Relaxed structures: R-3c TeO3(0001) on P3221 SiO2(10-10)

4 cells of TeO3(0001) on 3 of SiO2(10-10), with [2-1-10] along [1-210]; the film is strained by −0.2% and −4.5% in the plane and +1.1% along its normal. The learned potential PET-MAD placed the film on the substrate, for up to three pairs of terminations. DFT then relaxed up to 6 Å on each side of the interface, with the rest of the substrate held and the rest of the film rigid, and the same atoms of each slab alone.

The interface (198 O, 45 Si and 36 Te atoms), relaxed in r2SCAN+rVV10:
279
Lattice="4.874 0 0 0 16.1483 0 0 0 56" pbc="T T F"
O 0.984 3.945 7.196
O 0.984 9.328 7.196
O 0.984 14.711 7.196
O 2.753 0.761 7.435
O 2.753 6.143 7.435
O 2.753 11.526 7.435
Si 1.468 5.165 7.986
Si 1.468 10.547 7.986
Si 1.468 15.93 7.986
Si 3.839 1.584 8.204
Si 3.839 6.967 8.204
Si 3.839 12.349 8.204
O 0.406 1.032 8.292
O 0.406 6.415 8.292
O 0.406 11.797 8.292
O 3.558 2.802 9.148
O 3.558 8.185 9.148
O 3.558 13.568 9.148
O 1.97 4.863 9.55
O 1.97 10.246 9.55
O 1.97 15.629 9.55
Si 2.636 3.586 10.245
Si 2.636 8.969 10.245
Si 2.636 14.352 10.245
O 1.626 2.469 10.82
O 1.626 7.852 10.82
O 1.626 13.235 10.82
O 3.572 4.16 11.432
O 3.572 9.543 11.432
O 3.572 14.926 11.432
O 4.532 1.18 11.955
O 4.532 6.563 11.955
O 4.532 11.946 11.955
Si 1.129 1.802 12.2
Si 1.129 7.185 12.2
Si 1.129 12.568 12.2
Si 3.569 0 12.501
Si 3.569 5.383 12.501
Si 3.569 10.765 12.501
O 2.092 0.604 12.726
O 2.092 5.987 12.726
O 2.092 11.37 12.726
O 1.107 2.984 13.295
O 1.107 8.367 13.295
O 1.107 13.75 13.295
O 4.112 4.779 13.893
O 4.112 10.161 13.893
O 4.112 15.544 13.893
Si 0.173 3.588 14.461
Si 0.173 8.971 14.461
Si 0.173 14.354 14.461
O 4.112 2.398 15.029
O 4.112 7.781 15.029
O 4.112 13.164 15.029
O 1.107 4.193 15.627
O 1.107 9.575 15.627
O 1.107 14.958 15.627
O 2.092 1.19 16.196
O 2.092 6.573 16.196
O 2.092 11.956 16.196
Si 3.569 1.794 16.421
Si 3.569 7.177 16.421
Si 3.569 12.56 16.421
Si 1.132 0 16.722
Si 1.132 5.383 16.722
Si 1.132 10.765 16.722
O 4.529 0.604 16.947
O 4.529 5.987 16.947
O 4.529 11.37 16.947
O 3.544 2.984 17.516
O 3.544 8.367 17.516
O 3.544 13.75 17.516
O 1.675 4.779 18.114
O 1.675 10.161 18.114
O 1.675 15.544 18.114
Si 2.61 3.588 18.682
Si 2.61 8.971 18.682
Si 2.61 14.354 18.682
O 1.675 2.398 19.25
O 1.675 7.781 19.25
O 1.675 13.164 19.25
O 3.544 4.193 19.848
O 3.544 9.575 19.848
O 3.544 14.958 19.848
O 4.529 1.19 20.417
O 4.529 6.573 20.417
O 4.529 11.956 20.417
Si 1.132 1.794 20.642
Si 1.132 7.177 20.642
Si 1.132 12.56 20.642
Si 3.569 0 20.943
Si 3.569 5.383 20.943
Si 3.569 10.765 20.943
O 2.092 0.604 21.169
O 2.092 5.987 21.169
O 2.092 11.37 21.169
O 1.107 2.984 21.737
O 1.107 8.367 21.737
O 1.107 13.75 21.737
O 4.131 4.799 22.326
O 4.122 10.121 22.328
O 4.181 15.611 22.335
Si 0.269 3.691 22.92
Si 0.12 8.889 22.927
Si 0.198 14.382 22.888
O 4.088 13.213 23.346
O 4.012 7.775 23.599
O 4.266 2.604 23.704
O 1.274 4.406 23.952
O 2.196 11.743 24.039
O 1.067 9.393 24.134
O 1.116 14.847 24.124
O 2.4 0.983 24.303
Si 3.536 12.428 24.618
Si 3.716 1.704 24.903
Si 1.266 10.776 24.927
O 2.09 6.601 25.055
Si 3.581 7.198 25.071
Si 1.408 16.12 25.072
O 4.694 11.445 25.203
Si 1.124 5.334 25.272
O 4.872 0.684 25.378
O 4.523 5.947 25.455
O 3.073 13.436 25.77
O 3.252 2.578 26.177
O 3.638 8.38 26.185
O 2.168 10.55 26.245
O 2.2 15.684 26.419
O 1.351 4.365 26.555
Si 2.688 14.278 27.071
Si 2.214 3.186 27.234
Si 2.978 9.49 27.156
O 1.252 2.047 27.904
O 4.264 10.171 27.967
O 2.82 6.431 28.076
O 1.789 8.881 28.119
O 4.134 0.348 28.203
O 3.786 13.558 28.152
O 1.463 14.073 28.164
O 3.112 3.778 28.451
O 1.722 11.469 28.729
Te 0.221 1.302 29.354
Te 0.676 9.812 29.367
Te 2.85 5.378 29.503
Te 2.488 13.143 29.496
O 1.242 0.069 30.342
O 1.131 5.287 30.327
O 3.774 9.316 30.278
O 0.977 2.738 30.419
O 1.312 8.298 30.487
O 3.325 14.696 30.503
O 3.615 1.383 30.619
O 3.634 12.039 30.566
O 3.617 4.152 30.734
O 3.59 6.698 30.666
O 1.024 13.452 30.668
O 1.057 10.739 30.967
Te 2.875 8.189 31.602
Te 2.749 16.143 31.596
Te 0.362 4.06 31.69
Te 0.239 12.189 31.818
O 2.034 1.411 32.735
O 1.949 4.063 32.74
O 1.924 6.885 32.721
O 4.334 16.143 32.717
O 4.395 2.797 32.845
O 4.54 5.446 32.794
O 4.406 8.138 32.758
O 2.103 9.467 32.819
O 1.857 14.929 32.789
O 4.31 10.873 32.884
O 1.873 12.178 32.851
O 4.364 13.55 32.859
Te 2.775 2.763 33.891
Te 0.367 6.841 33.878
Te 2.738 10.858 33.934
Te 0.313 14.918 33.913
O 1.09 0.139 35.003
O 3.601 1.48 35.02
O 1.194 2.785 35.019
O 3.527 4.176 35.003
O 1.164 5.518 35.02
O 3.631 6.822 35.019
O 1.09 8.213 35.003
O 3.601 9.555 35.02
O 1.194 10.859 35.019
O 3.527 12.25 35.003
O 1.164 13.592 35.02
O 3.631 14.896 35.019
Te 0.323 1.467 36.113
Te 2.76 5.504 36.113
Te 0.323 9.541 36.113
Te 2.76 13.578 36.113
O 4.325 0.152 37.208
O 1.918 1.457 37.207
O 4.431 2.797 37.222
O 1.888 4.189 37.208
O 4.355 5.494 37.207
O 1.994 6.834 37.222
O 4.325 8.226 37.208
O 1.918 9.531 37.207
O 4.431 10.871 37.222
O 1.888 12.264 37.208
O 4.355 13.568 37.207
O 1.994 14.908 37.222
Te 2.759 0.123 38.312
Te 0.322 4.16 38.312
Te 2.759 8.197 38.312
Te 0.322 12.234 38.312
O 1.194 0.094 39.416
O 3.527 1.485 39.4
O 1.164 2.826 39.416
O 3.631 4.131 39.416
O 1.09 5.522 39.4
O 3.601 6.863 39.416
O 1.194 8.168 39.416
O 3.527 9.559 39.4
O 1.164 10.9 39.416
O 3.631 12.205 39.416
O 1.09 13.596 39.4
O 3.601 14.937 39.416
Te 2.76 2.813 40.509
Te 0.323 6.85 40.509
Te 2.76 10.887 40.509
Te 0.323 14.924 40.509
O 4.431 0.106 41.618
O 1.888 1.498 41.605
O 4.355 2.803 41.604
O 1.994 4.143 41.618
O 4.325 5.535 41.605
O 1.918 6.84 41.604
O 4.431 8.18 41.618
O 1.888 9.572 41.605
O 4.355 10.877 41.604
O 1.994 12.217 41.618
O 4.325 13.609 41.605
O 1.918 14.914 41.604
Te 0.313 1.498 42.731
Te 2.758 5.522 42.692
Te 0.313 9.572 42.731
Te 2.758 13.596 42.692
O 1.185 5.554 43.797
O 3.535 6.879 43.802
O 1.185 13.628 43.797
O 3.535 14.954 43.802
O 1.138 0.192 43.889
O 3.607 1.462 43.866
O 1.039 2.892 43.883
O 3.561 4.217 43.875
O 1.138 8.266 43.889
O 3.607 9.537 43.866
O 1.039 10.966 43.883
O 3.561 12.291 43.875
Te 2.75 0.104 44.942
Te 0.291 4.321 44.934
Te 2.75 8.178 44.942
Te 0.291 12.395 44.934
O 1.92 1.538 45.996
O 4.451 5.685 45.987
O 1.92 9.612 45.996
O 4.451 13.759 45.987
O 1.91 6.899 46.095
O 1.91 14.973 46.095
O 4.178 0.229 46.228
O 4.44 2.974 46.205
O 1.836 4.275 46.203
O 4.178 8.303 46.228
O 4.44 11.049 46.205
O 1.836 12.349 46.203
Te 2.753 2.861 47.014
Te 2.753 10.935 47.014
Te 0.382 7.079 47.315
Te 0.382 15.153 47.315
O 1.017 0.398 48.295
O 1.017 8.473 48.295
O 4.681 5.872 48.533
O 4.681 13.946 48.533
O 2.796 2.862 48.781
O 2.796 10.937 48.781

The strained slab of R-3c TeO3(0001) alone (108 O and 36 Te atoms), relaxed in r2SCAN+rVV10:
144
Lattice="4.874 0 0 0 16.1483 0 0 0 34.56" pbc="T T F"
O 0.296 1.293 6.838
O 0.296 9.368 6.838
O 3.111 6.421 7.067
O 3.112 14.494 7.066
O 2.066 3.712 7.378
O 2.064 11.787 7.378
Te 2.7 5.15 8.247
Te 2.699 13.224 8.247
Te 0.398 1.346 8.59
Te 0.397 9.421 8.59
O 3.595 1.195 9.405
O 3.831 3.971 9.365
O 1.301 8.008 9.407
O 3.595 9.27 9.405
O 3.83 12.046 9.365
O 1.3 16.081 9.407
O 1.231 5.359 9.538
O 1.23 13.434 9.538
O 3.543 6.547 9.646
O 3.543 14.621 9.646
O 1.189 2.621 9.681
O 1.19 10.695 9.682
Te 0.361 4.094 10.648
Te 2.853 7.924 10.649
Te 0.361 12.168 10.649
Te 2.853 15.998 10.649
O 2.123 1.281 11.72
O 4.382 2.749 11.74
O 1.963 3.978 11.723
O 4.437 8.035 11.737
O 2.123 9.355 11.72
O 4.382 10.823 11.74
O 1.963 12.052 11.723
O 4.437 16.108 11.736
O 4.484 5.376 11.816
O 1.936 6.731 11.809
O 4.484 13.45 11.816
O 1.936 14.805 11.809
Te 2.812 2.686 12.85
Te 0.372 6.742 12.895
Te 2.812 10.76 12.85
Te 0.372 14.816 12.895
O 1.135 0.045 13.97
O 3.646 1.386 13.987
O 1.239 2.691 13.986
O 3.572 4.082 13.97
O 1.209 5.423 13.987
O 3.676 6.728 13.986
O 1.135 8.119 13.97
O 3.646 9.46 13.987
O 1.239 10.765 13.986
O 3.572 12.156 13.97
O 1.209 13.497 13.987
O 3.676 14.802 13.986
Te 0.368 1.373 15.08
Te 2.805 5.41 15.08
Te 0.368 9.447 15.08
Te 2.805 13.484 15.08
O 4.371 0.058 16.175
O 1.964 1.363 16.174
O 4.477 2.703 16.189
O 1.934 4.095 16.175
O 4.401 5.4 16.174
O 2.04 6.74 16.189
O 4.371 8.132 16.175
O 1.964 9.437 16.174
O 4.477 10.777 16.189
O 1.934 12.169 16.175
O 4.401 13.474 16.174
O 2.04 14.814 16.189
Te 2.804 0.029 17.279
Te 0.367 4.066 17.279
Te 2.804 8.103 17.279
Te 0.367 12.14 17.279
O 1.239 0 18.383
O 3.572 1.391 18.367
O 1.209 2.732 18.383
O 3.676 4.037 18.383
O 1.135 5.428 18.367
O 3.646 6.769 18.383
O 1.239 8.074 18.383
O 3.572 9.465 18.367
O 1.209 10.806 18.383
O 3.676 12.111 18.383
O 1.135 13.502 18.367
O 3.646 14.843 18.383
Te 2.805 2.719 19.476
Te 0.368 6.756 19.476
Te 2.805 10.793 19.476
Te 0.368 14.83 19.476
O 4.477 0.011 20.585
O 1.934 1.404 20.572
O 4.401 2.708 20.571
O 2.04 4.048 20.585
O 4.371 5.441 20.572
O 1.964 6.745 20.571
O 4.477 8.086 20.585
O 1.934 9.478 20.572
O 4.401 10.782 20.571
O 2.04 12.123 20.585
O 4.371 13.515 20.572
O 1.964 14.82 20.571
Te 0.358 1.404 21.698
Te 2.804 5.428 21.659
Te 0.358 9.478 21.698
Te 2.804 13.502 21.659
O 3.652 1.368 22.833
O 1.084 2.797 22.85
O 3.606 4.122 22.842
O 1.23 5.46 22.764
O 3.58 6.785 22.769
O 3.652 9.443 22.833
O 1.084 10.872 22.85
O 3.606 12.197 22.842
O 1.23 13.534 22.764
O 3.58 14.859 22.769
O 1.184 0.097 22.856
O 1.184 8.172 22.856
Te 2.795 0.01 23.909
Te 0.337 4.227 23.901
Te 2.795 8.084 23.909
Te 0.337 12.301 23.901
O 1.966 1.444 24.964
O 4.496 5.591 24.954
O 1.966 9.518 24.964
O 4.496 13.665 24.954
O 1.955 6.805 25.062
O 1.955 14.879 25.062
O 4.224 0.135 25.195
O 4.486 2.88 25.172
O 1.881 4.181 25.17
O 4.224 8.209 25.195
O 4.486 10.954 25.172
O 1.881 12.255 25.17
Te 2.799 2.767 25.981
Te 2.799 10.841 25.981
Te 0.427 6.985 26.282
Te 0.427 15.059 26.282
O 1.062 0.304 27.263
O 1.062 8.378 27.263
O 4.726 5.777 27.5
O 4.726 13.851 27.5
O 2.842 2.768 27.748
O 2.842 10.842 27.748
